Relaxed structures from a DFT study of Cr on Al's site in YAl3N4 (Cm)

They can include metastable forms and reference structures, such as a clean host or a free molecule. Learned potentials proposed many of the starting structures, and made any amorphous part.

A periodic cell (Al26CrN36Y9, charge +3), relaxed in r2SCAN:
72
Lattice="0 -9.8123 0 9.1326 0 5.0285 -8.6343 -4.9061 5.0669" pbc="T T T"
N 0.183 -8.155 1.33
N 0.15 -4.907 1.313
N 0.181 -1.66 1.331
Al 1.89 -8.203 1.99
Al 1.89 -1.61 1.991
Al 1.836 -4.906 2.095
Al -1.302 -8.087 2.402
Al -1.334 -4.907 2.416
Al -1.304 -1.725 2.404
N -1.162 -9.812 3.362
N -1.188 -6.525 3.448
N 4.706 -4.907 3.426
N -1.188 -3.289 3.449
N 4.663 -8.169 3.479
N 4.662 -1.644 3.479
N -4.723 -9.812 3.937
N 1.123 -11.302 3.952
N 1.12 -8.321 3.954
N -4.613 -6.513 3.969
N 1.305 -4.907 3.982
N -4.614 -3.299 3.969
Cr 0.297 -9.814 4.426
Al 6.321 -4.907 4.425
Al 6.308 -8.169 4.454
Al 0.346 -6.474 4.527
Al -5.518 -4.907 4.458
Al 0.346 -3.343 4.527
Al 6.308 -1.644 4.455
Al -5.476 -11.549 4.6
Al -5.476 -8.075 4.602
Y -2.709 -9.812 5.03
Y 9.115 -9.815 5.026
Y -2.712 -6.496 5.048
Y -2.714 -3.316 5.049
Y 3.129 -11.434 5.054
Y 3.13 -8.189 5.052
Y 3.264 -4.907 5.069
N -0.25 -9.816 6.084
N 3.533 -9.812 6.331
N -2.656 -11.459 6.355
N -2.655 -8.167 6.356
N 3.376 -6.578 6.381
N -2.561 -4.906 6.442
N 3.374 -3.235 6.382
N 6.108 -8.156 6.511
N 0.105 -6.558 6.509
N -5.799 -4.906 6.521
N 6.034 -4.905 6.479
N 0.104 -3.256 6.508
N 6.107 -1.658 6.511
N -5.821 -11.464 6.572
N -5.821 -8.161 6.572
Al 5.23 -9.814 7.038
Al -0.961 -11.516 7.091
Al -0.963 -8.105 7.094
Al 5.082 -6.542 7.123
Al 5.08 -3.269 7.122
Al -0.865 -4.907 7.174
Al -4.071 -11.448 7.541
Al -4.071 -8.177 7.541
Al 1.912 -6.552 7.513
Al 1.91 -3.261 7.512
Al -4.035 -4.907 7.555
Al 2.689 -9.812 7.925
N 2.098 -11.465 8.526
N 2.099 -8.16 8.527
N 1.99 -4.907 8.476
N -1.431 -11.446 8.947
N -1.433 -8.177 8.949
N -1.446 -4.905 9.023
Y 0.506 -11.434 10.034
Y 0.506 -8.192 10.033

A periodic cell (Al26CrN36Y9, charge +1, atomic moments summing to 1.8 μB), relaxed in r2SCAN:
72
Lattice="0 -9.8123 0 9.1326 0 5.0285 -8.6343 -4.9061 5.0669" pbc="T T T"
N 0.161 -8.175 1.335
N 0.149 -4.906 1.346
N 0.159 -1.636 1.335
Al 1.873 -8.189 2.039
Al 1.871 -1.623 2.041
Al 1.854 -4.906 2.087
Al -1.314 -8.141 2.437
Al -1.337 -4.905 2.446
Al -1.315 -1.669 2.437
N -1.15 -9.811 3.446
N 4.715 -8.173 3.431
N -1.206 -6.535 3.446
N 4.719 -4.907 3.426
N -1.208 -3.275 3.446
N 4.715 -1.641 3.431
N 1.263 -11.411 3.952
N -4.627 -9.813 3.963
N 1.262 -8.214 3.951
N -4.639 -6.541 3.961
N 1.297 -4.905 3.965
N -4.64 -3.27 3.962
Al -5.517 -11.448 4.474
Cr 0.395 -9.811 4.488
Al -5.516 -8.177 4.475
Al 6.332 -8.178 4.456
Al 0.379 -6.517 4.494
Al -5.521 -4.907 4.464
Al 6.332 -4.907 4.451
Al 0.378 -3.295 4.493
Al 6.331 -1.635 4.456
Y 3.218 -8.18 5.032
Y 3.237 -4.909 5.046
Y 3.217 -1.631 5.033
Y -8.62 -11.443 5.058
Y -2.71 -9.812 5.05
Y -8.618 -8.182 5.059
Y -2.718 -6.542 5.051
Y -2.719 -3.278 5.053
N -2.566 -11.442 6.389
N 3.375 -9.812 6.369
N -2.566 -8.187 6.39
N 3.367 -6.554 6.378
N -2.562 -4.909 6.398
N 3.364 -3.261 6.379
N -5.814 -11.45 6.53
N 0.106 -9.814 6.496
N -5.816 -8.174 6.529
N 6.052 -8.18 6.515
N 0.112 -6.542 6.507
N -5.803 -4.906 6.516
N 6.028 -4.905 6.496
N 0.111 -3.273 6.507
N 6.05 -1.631 6.515
Al -0.87 -11.474 7.14
Al 5.073 -9.812 7.121
Al -0.87 -8.153 7.14
Al 5.069 -6.543 7.127
Al -0.86 -4.908 7.137
Al 5.066 -3.268 7.127
Al -4.041 -11.443 7.51
Al 1.91 -9.813 7.498
Al -4.043 -8.183 7.509
Al 1.889 -6.543 7.493
Al -4.033 -4.907 7.516
Al 1.887 -3.272 7.495
N 2.004 -11.443 8.47
N 2.007 -8.184 8.47
N 1.996 -4.908 8.474
N -1.416 -11.449 9.004
N -1.416 -8.176 9.005
N -1.428 -4.906 9.002
Y 0.494 -4.906 10.083

A periodic cell (Al26CrN36Y9, charge -1, atomic moments summing to 3.3 μB), relaxed in r2SCAN:
72
Lattice="0 -9.8123 0 9.1326 0 5.0285 -8.6343 -4.9061 5.0669" pbc="T T T"
Y 0.001 -9.814 0.016
N 0.163 -8.136 1.302
N 0.146 -4.907 1.328
N 0.162 -1.678 1.303
Al 1.855 -8.136 2.074
Al 1.851 -4.906 2.072
Al 1.854 -1.674 2.074
Al -1.33 -8.155 2.404
Al -1.343 -4.906 2.435
Al -1.331 -1.656 2.405
N -1.246 -9.811 3.263
N 4.695 -8.174 3.425
N -1.235 -6.533 3.424
N 4.706 -4.906 3.431
N -1.234 -3.279 3.424
N 4.694 -1.638 3.424
N 1.322 -8.02 3.903
N 1.269 -4.905 3.936
N 1.322 -1.788 3.904
N -4.568 -9.812 3.99
N 7.183 -6.55 3.963
N -4.618 -6.531 3.967
N -4.618 -3.282 3.967
N 7.183 -3.262 3.964
Al 0.39 -6.514 4.446
Al 0.391 -3.298 4.447
Al -5.479 -11.444 4.493
Cr 0.437 -9.81 4.5
Al -5.48 -8.181 4.494
Al 6.303 -8.176 4.466
Al -5.517 -4.907 4.49
Al 6.308 -4.906 4.466
Al 6.303 -1.636 4.464
Y 3.187 -11.441 5.043
Y -2.59 -9.812 5.008
Y 3.186 -8.189 5.042
Y 3.187 -4.91 5.02
Y -2.699 -6.545 5.06
Y -2.699 -3.269 5.058
N -2.553 -11.434 6.394
N 3.386 -9.815 6.416
N -2.554 -8.191 6.396
N 3.356 -6.536 6.378
N -2.57 -4.906 6.408
N 3.355 -3.284 6.378
N -5.792 -11.432 6.506
N -5.793 -8.192 6.507
N 6.016 -8.158 6.478
N 0.102 -6.539 6.533
N -5.828 -4.906 6.523
N 6.023 -4.906 6.493
N 0.101 -3.274 6.533
N 6.016 -1.655 6.476
N 0.127 -9.812 6.738
Al 5.097 -9.813 7.13
Al 5.06 -6.538 7.116
Al 5.059 -3.275 7.116
Al -0.858 -11.44 7.17
Al -0.858 -8.184 7.17
Al -0.865 -4.906 7.156
Al -4.04 -11.438 7.501
Al 1.908 -9.815 7.532
Al -4.041 -8.187 7.501
Al 1.892 -6.54 7.504
Al -4.064 -4.906 7.51
Al 1.891 -3.275 7.504
N 2.056 -11.463 8.498
N 2.055 -8.166 8.498
N 2.001 -4.907 8.494
N -1.435 -4.906 9.023
Y 0.508 -11.431 10.051
Y 0.509 -8.195 10.052

A periodic cell (Al26CrN36Y9, charge -3, atomic moments summing to 3.3 μB), relaxed in r2SCAN:
72
Lattice="0 -9.8123 0 9.1326 0 5.0285 -8.6343 -4.9061 5.0669" pbc="T T T"
Y 0.003 -9.81 0.021
N 0.184 -8.126 1.288
N 0.141 -4.873 1.265
N 0.161 -1.697 1.27
Al 1.891 -8.133 2.05
Al 1.822 -4.906 2.061
Al 1.842 -1.68 2.072
Al -1.351 -8.143 2.363
Al -1.348 -4.87 2.38
Al -1.357 -1.668 2.354
Al 4.513 -3.281 2.486
N -1.425 -9.82 3.096
N -1.248 -6.488 3.292
N 4.698 -8.189 3.4
N -1.243 -3.265 3.396
N 4.649 -4.932 3.474
N 4.65 -1.616 3.454
N 1.457 -7.978 3.838
N 1.197 -4.936 3.915
N 1.349 -1.806 3.87
N -4.508 -9.807 4.026
N 7.188 -9.812 3.973
N 7.156 -6.555 3.987
N -4.55 -6.539 3.99
N -4.588 -3.281 3.965
N 7.14 -3.259 3.959
Al 0.335 -6.635 4.402
Al 0.388 -3.281 4.406
Al -5.432 -11.425 4.501
Al -5.426 -8.191 4.522
Al 6.286 -8.178 4.462
Al -5.467 -4.919 4.503
Al 6.278 -4.898 4.467
Al 6.27 -1.645 4.462
Cr 0.354 -9.689 4.574
Y -2.459 -9.768 5.038
Y 3.094 -4.933 5.022
Y 3.139 -11.406 5.075
Y 3.22 -8.211 5.07
Y -2.57 -6.632 5.06
Y -2.67 -3.273 5.062
N -2.555 -11.444 6.413
N 5.988 -8.129 6.431
N 3.363 -6.527 6.4
N -2.551 -4.938 6.394
N 3.335 -3.297 6.371
N 5.993 -1.693 6.44
N -5.783 -11.42 6.481
N 3.439 -9.817 6.48
N -5.816 -8.2 6.519
N -2.665 -8.2 6.497
N -5.81 -4.913 6.499
N 6.006 -4.888 6.478
N 0.129 -6.508 6.633
N 0.104 -3.276 6.565
N 0.117 -9.833 6.921
Al -0.881 -8.191 7.089
Al 5.075 -6.524 7.124
Al 5.044 -3.279 7.098
Al -0.867 -11.441 7.199
Al 5.181 -9.816 7.176
Al -0.86 -4.912 7.18
Al -4.052 -11.437 7.498
Al 1.908 -6.536 7.534
Al -4.056 -4.923 7.493
Al 1.902 -3.276 7.526
Al 1.935 -9.812 7.563
N 2.099 -11.473 8.522
N 2.119 -8.158 8.522
N 2.043 -4.901 8.53
Y 0.507 -11.423 10.027
Y 0.489 -8.183 9.97

A periodic cell (Al26CrN36Y9, charge -2, atomic moments summing to 3.8 μB), relaxed in r2SCAN:
72
Lattice="0 -9.8123 0 9.1326 0 5.0285 -8.6343 -4.9061 5.0669" pbc="T T T"
Y 0.009 -9.813 0.017
N 0.164 -8.131 1.294
N 0.144 -4.907 1.309
N 0.163 -1.681 1.294
Al 1.865 -8.131 2.065
Al 1.847 -4.906 2.06
Al 1.863 -1.678 2.066
Al -1.344 -8.155 2.384
Al -1.338 -4.905 2.426
Al -1.345 -1.655 2.384
N -1.366 -9.81 3.189
N 4.688 -8.184 3.423
N -1.234 -6.534 3.405
N 4.693 -4.907 3.44
N -1.234 -3.276 3.405
N 4.688 -1.628 3.422
N 1.386 -7.974 3.858
N 1.243 -4.904 3.919
N 1.382 -1.831 3.86
N -4.539 -9.812 4.016
N 7.162 -6.559 3.981
N -4.603 -6.532 3.966
N -4.604 -3.283 3.966
N 7.163 -3.254 3.982
Al 0.397 -6.536 4.422
Al 0.397 -3.275 4.422
Al -5.459 -11.436 4.498
Cr 0.415 -9.808 4.54
Al -5.461 -8.19 4.499
Al 6.289 -8.179 4.468
Al -5.507 -4.908 4.486
Al 6.298 -4.906 4.474
Al 6.289 -1.633 4.466
Y -2.531 -9.812 5.034
Y 3.149 -4.91 5.01
Y -2.681 -13.071 5.055
Y 3.177 -11.409 5.056
Y 3.176 -8.221 5.056
Y -2.679 -6.557 5.056
N -2.566 -11.449 6.417
N -2.566 -8.178 6.42
N 3.352 -6.53 6.372
N -2.567 -4.908 6.398
N 3.349 -3.288 6.371
N -5.786 -11.427 6.493
N 3.419 -9.815 6.471
N -5.787 -8.198 6.494
N 6.003 -8.142 6.457
N 0.101 -6.538 6.544
N -5.817 -4.906 6.5
N 6.02 -4.906 6.495
N 0.1 -3.275 6.544
N 6.002 -1.672 6.455
N 0.096 -9.814 6.885
Al 5.054 -6.535 7.109
Al 5.053 -3.277 7.109
Al -0.87 -11.438 7.187
Al 5.141 -9.813 7.166
Al -0.87 -8.189 7.188
Al -0.865 -4.907 7.159
Al -4.054 -11.444 7.506
Al 1.911 -9.815 7.545
Al -4.055 -8.182 7.507
Al 1.895 -6.543 7.503
Al -4.064 -4.906 7.502
Al 1.893 -3.273 7.503
N 2.077 -11.473 8.509
N 2.075 -8.156 8.509
N 2.009 -4.908 8.494
N -1.433 -4.906 9.028
Y 0.506 -11.431 10.032
Y 0.507 -8.194 10.033

A periodic cell (Al26CrN36Y9, atomic moments summing to 2.6 μB), relaxed in r2SCAN:
72
Lattice="0 -9.8123 0 9.1326 0 5.0285 -8.6343 -4.9061 5.0669" pbc="T T T"
Y 0.004 -0.002 0.005
N 0.16 -8.16 1.328
N 0.147 -4.908 1.337
N 0.158 -1.656 1.325
Al 1.863 -8.159 2.066
Al 1.852 -4.907 2.079
Al 1.86 -1.656 2.066
Al -1.321 -8.151 2.433
Al -1.337 -4.908 2.445
Al -1.321 -1.662 2.435
N -1.188 -9.814 3.381
N 4.713 -8.172 3.421
N -1.221 -6.536 3.438
N 4.712 -4.906 3.428
N -1.221 -3.28 3.436
N 4.713 -1.64 3.421
N 1.298 -8.091 3.94
N 1.288 -4.906 3.948
N 1.299 -1.725 3.935
N -4.608 -9.813 3.963
N -4.63 -6.536 3.968
N -4.63 -3.275 3.968
Al -5.504 -11.446 4.479
Cr 0.418 -9.811 4.479
Al -5.504 -8.179 4.481
Al 6.323 -8.177 4.457
Al 0.39 -6.512 4.473
Al -5.521 -4.906 4.483
Al 6.321 -4.906 4.458
Al 0.39 -3.302 4.47
Al 6.322 -1.635 4.458
Y -2.666 -9.811 5.03
Y 3.219 -8.162 5.034
Y 3.212 -4.908 5.035
Y 3.216 -1.652 5.033
Y -2.71 -6.539 5.058
Y -2.708 -3.273 5.056
N -2.559 -11.437 6.389
N 3.357 -9.813 6.369
N -2.559 -8.187 6.391
N 3.364 -6.537 6.387
N -2.563 -4.906 6.403
N 3.363 -3.277 6.386
N -5.802 -11.44 6.515
N -5.804 -8.186 6.515
N 6.032 -8.175 6.498
N 0.103 -6.538 6.52
N -5.818 -4.907 6.528
N 6.03 -4.906 6.496
N 0.103 -3.273 6.521
N 6.033 -1.637 6.499
N 0.106 -9.81 6.581
Al -0.86 -11.45 7.149
Al 5.066 -9.813 7.116
Al -0.86 -8.173 7.15
Al 5.067 -6.537 7.127
Al -0.859 -4.906 7.148
Al 5.066 -3.273 7.126
Al -4.039 -11.439 7.501
Al 1.892 -9.812 7.501
Al -4.04 -8.185 7.501
Al 1.884 -6.541 7.498
Al -4.046 -4.906 7.51
Al 1.884 -3.272 7.498
N 2.021 -11.447 8.479
N 2.023 -8.178 8.479
N 2 -4.907 8.486
N -1.429 -11.45 9.015
N -1.43 -8.172 9.016
N -1.427 -4.906 9.015
Y 0.512 -11.442 10.075
Y 0.512 -8.187 10.073

A periodic cell (Al26CrN36Y9, charge +2, atomic moments summing to 0.9 μB), relaxed in r2SCAN:
72
Lattice="0 -9.8123 0 9.1326 0 5.0285 -8.6343 -4.9061 5.0669" pbc="T T T"
N 0.164 -8.153 1.308
N 0.152 -4.907 1.311
N 0.161 -1.662 1.308
Al 1.849 -8.2 2.04
Al 1.847 -1.615 2.037
Al 1.834 -4.906 2.098
Al -1.298 -8.11 2.414
Al -1.325 -4.908 2.421
Al -1.302 -1.704 2.414
N -1.197 -9.814 3.366
N -1.185 -6.526 3.44
N 4.699 -4.908 3.429
N -1.186 -3.288 3.44
N 4.674 -8.174 3.471
N 4.672 -1.64 3.47
N -4.729 -9.813 3.947
N 1.185 -11.357 3.954
N 1.187 -8.272 3.96
N -4.609 -6.513 3.979
N 1.304 -4.906 3.978
N -4.61 -3.301 3.98
Al 6.313 -8.171 4.448
Al 6.315 -4.907 4.427
Al 6.312 -1.643 4.448
Cr 0.299 -9.816 4.46
Al 0.37 -6.504 4.507
Al -5.519 -4.907 4.477
Al 0.369 -3.311 4.507
Al -5.477 -11.554 4.615
Al -5.479 -8.073 4.615
Y -2.716 -9.813 5.035
Y -2.696 -6.5 5.046
Y -2.696 -3.312 5.046
Y 3.153 -11.435 5.054
Y 3.157 -8.192 5.057
Y 3.249 -4.906 5.066
N -0.275 -9.81 6.144
N 3.529 -9.815 6.349
N -2.666 -11.464 6.359
N -2.669 -8.161 6.359
N 3.374 -6.567 6.388
N -2.568 -4.906 6.438
N 3.371 -3.245 6.389
N 6.098 -8.153 6.505
N 0.098 -6.557 6.512
N -5.82 -4.907 6.529
N 6.032 -4.906 6.484
N 0.098 -3.256 6.513
N 6.095 -1.661 6.504
N -5.831 -11.468 6.578
N -5.831 -8.159 6.576
Al 5.231 -9.814 7.043
Al -0.96 -11.495 7.085
Al -0.963 -8.127 7.086
Al 5.08 -6.542 7.128
Al 5.077 -3.271 7.127
Al -0.866 -4.906 7.166
Al -4.08 -11.454 7.539
Al -4.082 -8.173 7.539
Al 1.905 -6.551 7.51
Al -4.05 -4.907 7.543
Al 1.902 -3.263 7.511
Al 2.687 -9.813 7.936
N 2.101 -11.471 8.535
N 2.1 -8.156 8.533
N 1.997 -4.907 8.476
N -1.437 -11.441 8.947
N -1.439 -8.182 8.949
N -1.44 -4.906 9.019
Y 0.499 -11.433 10.034
Y 0.498 -8.194 10.033
Y 0.486 -4.908 10.086

A periodic cell (Al26CrN36Y9, charge +3), relaxed in r2SCAN:
72
Lattice="0 -9.8123 0 9.1326 0 5.0285 -8.6343 -4.9061 5.0669" pbc="T T T"
N 0.14 -4.907 1.333
N 0.19 -8.181 1.353
N 0.188 -1.634 1.354
Al 1.823 -4.906 2.098
Al 1.835 -8.08 2.152
Al 1.834 -1.734 2.15
Al -1.339 -4.908 2.44
Al -1.315 -8.185 2.451
Al -1.315 -1.631 2.453
N 4.725 -8.287 3.336
N 4.731 -1.528 3.337
N -1.19 -9.814 3.425
N -1.223 -6.553 3.439
N 4.69 -4.908 3.431
N -1.224 -3.266 3.442
N -4.604 -6.553 3.95
N -4.611 -3.263 3.95
N -4.608 -9.814 3.97
N 1.317 -8.168 3.995
N 1.262 -4.908 3.956
N 1.314 -1.646 3.992
Al -5.474 -4.91 4.306
Al -5.52 -11.439 4.46
Al 0.413 -9.814 4.484
Al -5.518 -8.188 4.46
Al 6.396 -8.192 4.5
Al 0.395 -6.541 4.475
Al 6.306 -4.909 4.467
Al 0.396 -3.275 4.476
Al 6.395 -1.622 4.502
Y -2.667 -9.812 5.04
Y -2.699 -6.53 5.041
Y -2.705 -3.283 5.039
Y 3.255 -8.184 5.065
Y -8.59 -4.908 5.077
Y 3.179 -4.912 5.054
Y 3.252 -1.637 5.059
N -2.593 -11.484 6.39
N 3.338 -9.818 6.389
N -2.592 -8.143 6.389
N 3.362 -6.558 6.387
N 3.361 -3.264 6.385
N -5.816 -11.44 6.538
N 0.07 -9.813 6.515
N -5.815 -8.187 6.537
N 6.021 -8.192 6.459
N 0.07 -6.532 6.509
N 6.028 -4.908 6.485
N 0.07 -3.284 6.509
N 6.025 -1.627 6.462
N -5.65 -4.909 6.61
N -2.66 -4.908 6.555
Al -0.874 -11.451 7.138
Al 5.06 -9.817 7.131
Al -0.874 -8.176 7.141
Al 5.084 -6.544 7.099
Al 5.082 -3.273 7.101
Al -0.757 -4.908 7.192
Al -4.085 -11.39 7.449
Al -4.083 -8.238 7.449
Al 1.848 -9.816 7.496
Al 1.875 -6.567 7.487
Cr -4.072 -4.907 7.511
Al 1.875 -3.252 7.487
N 1.992 -11.449 8.482
N 1.993 -8.184 8.482
N 1.998 -4.91 8.456
N -1.461 -11.465 8.999
N -1.461 -8.162 9.002
N -1.391 -4.907 9.009
Y 0.492 -11.446 10.087
Y 0.494 -8.181 10.088

A periodic cell (Al26CrN36Y9, charge +1, atomic moments summing to 1.8 μB), relaxed in r2SCAN:
72
Lattice="0 -9.8123 0 9.1326 0 5.0285 -8.6343 -4.9061 5.0669" pbc="T T T"
Y 0.049 -9.814 0.056
N 0.033 -8.12 1.326
N 0.032 -1.696 1.327
N 0.138 -4.908 1.407
Al 1.777 -8.203 2.024
Al 1.777 -1.611 2.026
Al 1.847 -4.907 2.126
Al -1.37 -8.159 2.497
Al -1.356 -4.908 2.492
Al -1.369 -1.656 2.498
N -1.218 -9.814 3.441
N 4.717 -4.908 3.439
N 4.87 -8.135 3.495
N -1.27 -6.54 3.511
N -1.271 -3.277 3.513
N 4.872 -1.678 3.496
N 7.112 -9.813 3.946
N 1.273 -8.181 3.91
N 1.272 -1.631 3.91
N -4.62 -9.812 3.968
N -4.677 -6.518 3.957
N 1.272 -4.906 3.984
N -4.68 -3.292 3.957
Al 0.396 -9.812 4.449
Al -5.639 -4.906 4.44
Al -5.516 -11.444 4.475
Al -5.513 -8.179 4.474
Al 0.386 -6.557 4.467
Al 6.336 -4.907 4.479
Al 0.386 -3.257 4.467
Al 6.411 -8.047 4.637
Al 6.412 -1.767 4.64
Y 3.216 -8.185 4.971
Y 3.214 -1.631 4.969
Y -2.786 -13.119 5.097
Y -8.579 -11.403 5.065
Y -2.688 -9.811 5.054
Y -8.578 -8.225 5.065
Y -2.783 -6.507 5.097
Y 3.203 -4.907 5.06
N 3.362 -9.815 6.326
N 3.377 -6.582 6.349
N -6.204 -4.907 6.272
N 3.376 -3.232 6.349
N -2.558 -11.467 6.396
N -2.558 -8.158 6.399
N -5.819 -11.46 6.54
N 0.104 -9.812 6.496
N -5.82 -8.166 6.54
N 0.169 -6.594 6.496
N -2.298 -4.905 6.474
N 6.019 -4.906 6.508
N 0.169 -3.22 6.496
N 6.021 -8.165 6.552
N 6.021 -1.649 6.554
Al -0.84 -11.441 7.134
Al 5.045 -9.812 7.132
Al -0.84 -8.185 7.136
Al 5.051 -6.534 7.14
Al -0.539 -4.907 7.128
Al 5.049 -3.278 7.14
Al -4.043 -11.425 7.497
Al 1.89 -9.813 7.46
Al -4.044 -8.202 7.498
Al 1.904 -6.593 7.46
Al 1.904 -3.22 7.462
Cr -3.219 -4.907 7.963
N 1.874 -4.907 8.354
N 2.028 -11.428 8.465
N 2.03 -8.197 8.464
N -1.373 -11.409 9.026
N -1.372 -8.216 9.028

A periodic cell (Al26CrN36Y9, charge -1, atomic moments summing to 3.2 μB), relaxed in r2SCAN:
72
Lattice="0 -9.8123 0 9.1326 0 5.0285 -8.6343 -4.9061 5.0669" pbc="T T T"
Y 0.042 -9.816 0.034
N 0.111 -8.145 1.343
N 0.113 -1.677 1.342
N 0.139 -4.912 1.368
Al 1.823 -8.177 2.073
Al 1.849 -4.909 2.092
Al 1.825 -1.641 2.074
Cr 4.475 -9.817 2.535
Al -1.351 -8.163 2.46
Al -1.347 -4.909 2.472
Al -1.349 -1.655 2.46
N -1.193 -9.816 3.418
N 4.734 -4.909 3.422
N 4.759 -8.018 3.466
N -1.237 -6.54 3.467
N -1.233 -3.279 3.468
N 4.757 -1.798 3.466
N 1.272 -8.166 3.942
N 1.27 -1.648 3.942
N -4.633 -9.814 3.961
N -4.642 -6.534 3.966
N 1.293 -4.909 3.966
N -4.643 -3.28 3.968
Al 6.343 -4.907 4.447
Al -5.514 -11.451 4.474
Al 0.411 -9.814 4.455
Al -5.514 -8.176 4.472
Al 6.355 -8.151 4.455
Al 0.39 -6.541 4.479
Al -5.553 -4.907 4.468
Al 0.394 -3.276 4.478
Al 6.354 -1.664 4.457
Y -2.692 -9.809 5.014
Y 3.227 -8.196 4.993
Y 3.243 -4.902 5.031
Y 3.223 -1.629 4.993
Y -2.722 -13.105 5.11
Y -8.6 -11.435 5.061
Y -8.601 -8.2 5.061
Y -2.725 -6.524 5.112
N -2.537 -11.418 6.381
N 3.374 -9.816 6.371
N -2.539 -8.208 6.383
N 3.362 -6.55 6.369
N -5.996 -4.909 6.434
N -2.484 -4.906 6.43
N 3.363 -3.266 6.372
N -5.821 -11.443 6.515
N 0.128 -9.814 6.5
N -5.821 -8.187 6.513
N 6.03 -8.172 6.508
N 0.128 -6.554 6.515
N 6.026 -4.909 6.498
N 0.129 -3.26 6.514
N 6.03 -1.643 6.51
Al -0.839 -11.441 7.13
Al 5.066 -9.814 7.115
Al -0.84 -8.185 7.131
Al 5.057 -6.546 7.126
Al 5.058 -3.27 7.126
Al -0.816 -4.906 7.163
Al -4.024 -11.409 7.493
Al 1.9 -9.814 7.474
Al -4.026 -8.221 7.494
Al 1.887 -6.552 7.477
Al 1.887 -3.264 7.478
N 1.977 -4.908 8.448
N 2.017 -11.445 8.47
N 2.017 -8.183 8.469
N -1.376 -11.425 9.005
N -1.377 -8.199 9.005
N -1.402 -4.908 9.045

A periodic cell (Al26CrN36Y9, charge -3, atomic moments summing to 3.2 μB), relaxed in r2SCAN:
72
Lattice="0 -9.8123 0 9.1326 0 5.0285 -8.6343 -4.9061 5.0669" pbc="T T T"
N 0.063 -8.086 1.356
N 0.131 -4.892 1.393
N 0.16 -1.625 1.423
Al 1.806 -8.151 2.047
Al 1.855 -4.891 2.102
Al 1.921 -1.492 2.163
Cr 4.263 -0.177 2.406
Al -1.377 -8.149 2.479
Al -1.374 -4.906 2.482
Al -1.312 -1.641 2.522
N 4.758 -4.903 3.411
N -1.229 -9.782 3.464
N 4.789 -8.054 3.482
N -1.266 -6.521 3.487
N -1.282 -3.3 3.496
N 4.907 -1.831 3.584
N -4.643 -9.814 3.948
N 1.224 -8.152 3.934
N -4.646 -6.532 3.916
N -4.633 -3.256 3.907
N 1.126 -11.483 4.037
N 1.287 -4.905 3.983
Al -5.563 -4.88 4.346
Al 6.366 -8.196 4.449
Al 6.367 -4.901 4.445
Al -5.518 -11.459 4.46
Al 0.377 -9.809 4.489
Al -5.511 -8.17 4.465
Al 0.369 -6.535 4.487
Al 0.339 -3.295 4.522
Al 6.446 -1.65 4.53
Y 3.217 -8.257 4.914
Y 3.194 -1.598 4.876
Y -2.726 -9.822 5.046
Y 3.261 -4.919 5.023
Y -8.442 -14.69 5.136
Y -8.617 -11.399 5.057
Y -8.521 -8.142 5.127
Y -2.76 -6.533 5.143
Y -2.771 -3.34 5.151
N -6.149 -4.771 6.154
N 3.365 -6.6 6.314
N 3.371 -3.247 6.321
N -2.536 -11.441 6.387
N 3.377 -9.847 6.355
N -2.514 -8.223 6.41
N -5.82 -11.426 6.521
N 0.128 -9.814 6.532
N -5.817 -8.196 6.495
N 6.031 -8.186 6.523
N 0.127 -6.579 6.511
N -2.472 -4.944 6.459
N 6.017 -4.914 6.475
N 0.106 -3.275 6.537
N 6.086 -1.635 6.556
Al -0.84 -11.454 7.135
Al 5.068 -9.829 7.102
Al 5.048 -6.572 7.091
Al 5.065 -3.238 7.089
Al -0.822 -8.194 7.167
Al -0.816 -4.93 7.208
Al 1.89 -6.574 7.423
Al 1.885 -3.261 7.425
Al -4.005 -11.441 7.528
Al 1.911 -9.826 7.466
Al -4.004 -8.165 7.526
N 1.974 -4.922 8.325
N 2.01 -11.461 8.467
N 2.023 -8.188 8.457
N -1.378 -11.437 9.002
N -1.287 -8.222 9.052
N -1.298 -4.91 9.093

A periodic cell (Al26CrN36Y9, charge -2, atomic moments summing to 3.8 μB), relaxed in r2SCAN:
72
Lattice="0 -9.8123 0 9.1326 0 5.0285 -8.6343 -4.9061 5.0669" pbc="T T T"
N 0.079 -8.123 1.358
N 0.137 -4.911 1.38
N 0.079 -1.7 1.36
Al 1.808 -8.18 2.064
Al 1.853 -4.909 2.097
Al 1.809 -1.637 2.065
Al -1.366 -8.159 2.481
Al -1.352 -4.91 2.486
Al -1.367 -1.659 2.482
N -1.204 -9.815 3.439
N 4.743 -4.909 3.406
N 4.798 -8.017 3.524
N -1.248 -6.533 3.486
N -1.248 -3.286 3.487
N 4.796 -1.801 3.525
N 1.255 -8.165 3.938
N -4.65 -6.534 3.946
N -4.65 -3.28 3.947
N 1.254 -1.649 3.938
N -4.638 -9.813 3.97
N 1.298 -4.907 3.971
Al -5.568 -4.908 4.433
Al 6.35 -4.908 4.436
Al -5.512 -11.458 4.473
Al 0.404 -9.814 4.455
Al -5.512 -8.169 4.473
Al 6.376 -8.177 4.467
Al 0.383 -6.539 4.486
Al 0.382 -3.278 4.485
Al 6.376 -1.638 4.466
Y -2.701 -9.814 5.033
Y 3.234 -8.213 4.966
Y 3.259 -4.909 5.023
Y 3.232 -1.602 4.966
Y -2.747 -13.129 5.137
Y -8.598 -11.431 5.064
Y -8.599 -8.203 5.063
Y -2.746 -6.5 5.137
Y -8.507 -4.911 5.133
N 3.37 -6.561 6.348
N -6.171 -4.909 6.292
N 3.369 -3.255 6.349
N -2.53 -11.426 6.389
N 3.381 -9.814 6.378
N -2.53 -8.204 6.39
N -5.826 -11.448 6.516
N 0.134 -9.813 6.502
N -5.826 -8.182 6.517
N 6.037 -8.177 6.537
N 0.145 -6.569 6.512
N -2.43 -4.908 6.451
N 6.026 -4.908 6.491
N 0.145 -3.246 6.511
N 6.037 -1.638 6.536
Al -0.833 -11.445 7.134
Al 5.069 -9.814 7.122
Al -0.833 -8.182 7.135
Al 5.058 -6.556 7.118
Al 5.057 -3.259 7.118
Al -0.782 -4.907 7.19
Cr -4.27 -4.907 7.448
Al -4.009 -11.443 7.516
Al 1.906 -9.813 7.474
Al -4.01 -8.187 7.516
Al 1.895 -6.556 7.456
Al 1.895 -3.258 7.457
N 1.972 -4.907 8.39
N 2.019 -11.445 8.47
N 2.019 -8.181 8.469
N -1.361 -11.424 9.007
N -1.362 -8.202 9.008
N -1.328 -4.907 9.074
